Relaxed point defects in AgAl17Zn6O32 (P-4m2)

Each is one defect in a periodic cell, named by the atoms that it adds and removes. Nearby atoms may have rearranged, and its site needn't be the most stable one. Unless it was free, the lattice is the bulk crystal's, which may come from another functional.

One O vacancy (Ag4Al68O127Zn24), relaxed in r2SCAN:
223
Lattice="11.4306 0 0 0 11.4306 0 11.4306 11.4306 16.3486" pbc="T T T"
Ag 5.659 11.431 0.056
Ag 0.664 11.431 0.52
O 1.592 2.909 0.896
O 4.114 2.861 0.902
O 7.321 2.854 0.905
O 9.844 2.856 0.916
O 1.592 8.522 0.896
O 4.114 8.57 0.902
O 7.321 8.577 0.905
O 9.844 8.575 0.916
Al 8.61 1.408 1.032
Al 2.813 1.462 1.012
Al 2.861 4.311 1.042
Al 2.861 7.119 1.042
Al 2.813 9.969 1.012
Al 8.61 10.022 1.032
Al 8.58 4.294 1.053
Al 8.58 7.137 1.053
O 9.848 11.431 1.234
O 1.673 5.715 1.308
O 4.045 5.715 1.311
O 7.399 5.715 1.311
O 9.765 5.715 1.31
O 3.893 11.431 1.263
O 7.423 11.431 1.27
Zn 5.719 2.874 1.993
Zn 11.437 2.861 2.021
Zn 5.719 8.557 1.993
Zn 11.437 8.57 2.021
O 2.78 10.153 3.025
O 2.78 12.708 3.025
O 2.858 4.428 3.1
O 8.575 4.428 3.101
Al 4.268 5.715 3.11
Al 7.163 5.715 3.108
Al 9.987 5.715 3.108
Al 12.875 5.715 3.107
O 2.858 7.002 3.1
O 8.575 7.003 3.101
O 8.565 10.152 3.067
Al 4.218 11.431 3.07
Al 7.142 11.431 3.068
Al 9.972 11.431 3.077
Al 12.798 11.431 3.051
O 8.565 12.709 3.067
O 5.678 10.152 3.223
O 5.678 12.709 3.223
O 5.715 4.43 3.258
O 11.432 4.43 3.265
O 5.715 7.001 3.258
O 11.432 7.001 3.265
O 11.383 10.129 3.282
O 11.383 12.732 3.282
Zn 8.572 8.585 4.149
Zn 14.263 8.59 4.14
Zn 8.572 14.276 4.149
Zn 14.263 14.271 4.14
O 4.431 11.431 5.037
O 6.937 11.431 5.045
Al 5.709 4.288 5.106
Al 11.426 4.29 5.114
O 4.466 5.715 5.076
O 6.957 5.715 5.076
O 10.182 5.715 5.079
O 12.673 5.715 5.08
Al 5.709 7.142 5.106
Al 11.426 7.141 5.114
Al 5.693 10.008 5.083
Al 11.41 10.011 5.124
O 10.161 11.431 5.085
O 12.659 11.431 5.06
Al 5.693 12.853 5.083
Al 11.41 12.85 5.124
O 4.457 8.58 5.333
O 6.944 8.583 5.334
O 12.663 8.578 5.348
O 4.457 14.281 5.333
O 6.944 14.278 5.334
O 12.663 14.284 5.348
O 10.177 8.569 5.352
O 10.177 14.292 5.352
Zn 8.569 5.715 6.109
Zn 14.285 5.715 6.11
Zn 8.544 11.431 6.102
Zn 14.264 11.431 6.105
O 5.707 7.231 7.168
O 11.425 7.228 7.178
Al 7.148 8.579 7.179
Al 9.979 8.572 7.187
Al 12.865 8.573 7.187
Al 15.694 8.578 7.18
O 5.703 9.924 7.166
O 11.423 9.919 7.176
O 5.703 12.937 7.166
O 11.423 12.942 7.176
Al 7.148 14.282 7.179
Al 9.979 14.289 7.187
Al 12.865 14.288 7.187
Al 15.694 14.283 7.18
O 5.707 15.63 7.168
O 11.425 15.634 7.178
O 8.563 7.304 7.278
O 14.282 7.305 7.279
O 8.562 9.845 7.277
O 14.279 9.846 7.278
O 8.562 13.016 7.277
O 14.279 13.016 7.278
O 8.563 15.557 7.278
O 14.282 15.557 7.279
Al 5.71 5.715 8.167
Al 11.427 5.715 8.174
Al 11.424 11.431 8.175
Al 17.138 11.431 8.171
O 7.297 8.575 9.062
O 9.838 8.574 9.065
O 13.011 8.573 9.067
O 15.552 8.575 9.062
O 7.297 14.286 9.062
O 9.838 14.287 9.065
O 13.011 14.288 9.067
O 15.552 14.286 9.062
Al 8.568 7.159 9.158
Al 14.282 7.159 9.161
Al 8.569 9.991 9.158
Al 14.281 9.991 9.16
O 7.221 11.431 9.167
O 9.913 11.431 9.166
O 12.938 11.431 9.167
O 15.627 11.431 9.169
Al 8.569 12.87 9.158
Al 14.281 12.871 9.16
Al 8.568 15.702 9.158
Al 14.282 15.702 9.161
O 7.224 17.146 9.167
O 9.915 17.146 9.17
O 12.937 17.146 9.173
O 15.629 17.146 9.168
Zn 11.425 8.582 10.244
Zn 17.141 8.575 10.232
Zn 11.425 14.28 10.244
Zn 17.141 14.286 10.232
O 8.575 10.19 10.998
O 14.284 10.19 11.001
O 8.575 12.671 10.998
O 14.284 12.671 11.001
O 8.575 15.902 11
O 14.283 15.903 11.003
O 8.575 18.39 11
O 14.283 18.389 11.003
Al 10.012 11.431 11.245
Al 12.849 11.431 11.246
Al 15.719 11.431 11.234
Al 18.571 11.431 11.231
Al 10.004 17.146 11.241
Al 12.851 17.146 11.243
Al 15.721 17.146 11.232
Al 18.573 17.146 11.231
O 11.431 10.186 11.282
O 17.145 10.185 11.266
O 11.431 12.675 11.282
O 17.145 12.676 11.266
O 11.426 15.894 11.281
O 17.148 15.9 11.263
O 11.426 18.398 11.281
O 17.148 18.392 11.263
Zn 8.591 8.58 12.194
Zn 14.28 8.579 12.196
Zn 8.591 14.281 12.194
Zn 14.28 14.282 12.196
O 10.146 11.431 13.097
O 12.724 11.431 13.099
O 15.864 11.431 13.083
O 18.435 11.431 13.08
O 10.144 17.146 13.095
O 12.708 17.146 13.094
O 15.868 17.146 13.078
O 18.439 17.146 13.08
Al 17.152 9.988 13.238
Al 17.152 12.874 13.238
O 15.868 14.29 13.239
O 18.44 14.285 13.242
Al 17.156 15.701 13.229
Al 17.156 18.591 13.229
O 15.868 20.002 13.239
O 18.44 20.007 13.242
Al 11.435 10.016 13.305
Al 11.435 12.845 13.305
O 10.154 14.255 13.283
O 12.711 14.267 13.275
Al 11.424 15.689 13.251
Al 11.424 18.602 13.251
O 10.154 20.037 13.283
O 12.711 20.025 13.275
Zn 14.304 11.431 14.34
Zn 20.002 11.431 14.328
Zn 14.295 17.146 14.321
Zn 20.004 17.146 14.348
O 17.155 13.097 15.039
O 11.429 15.431 15.046
O 17.159 15.469 15.027
O 17.159 18.822 15.027
O 11.429 18.861 15.046
O 17.155 21.195 15.039
O 11.447 12.998 15.138
O 11.447 21.293 15.138
Al 21.462 14.241 15.314
Al 12.847 14.271 15.284
Al 15.737 14.3 15.271
Al 18.576 14.285 15.287
Al 12.847 20.02 15.284
Al 15.737 19.992 15.271
Al 18.576 20.007 15.287
Al 21.462 20.051 15.314
O 20.007 13.019 15.434
O 14.308 13.055 15.399
O 20.016 15.541 15.438
O 14.296 15.559 15.425
O 14.296 18.733 15.425
O 20.016 18.751 15.438
O 14.308 21.237 15.399
O 20.007 21.273 15.434
Ag 11.432 17.146 16.314
Ag 17.155 17.146 16.343
